Relaxed crystal structures

MnVSe2 (Pnnm), relaxed in r2SCAN:
{"group": "Pnnm", "cell": {"a": 6.114, "b": 6.591, "c": 3.807}, "sites": [["Mn", "2a", 0, 0, 0], ["V", "2d", 0, 0.5, 0.5], ["Se", "4g", 0.2449, 0.3318, 0]]}
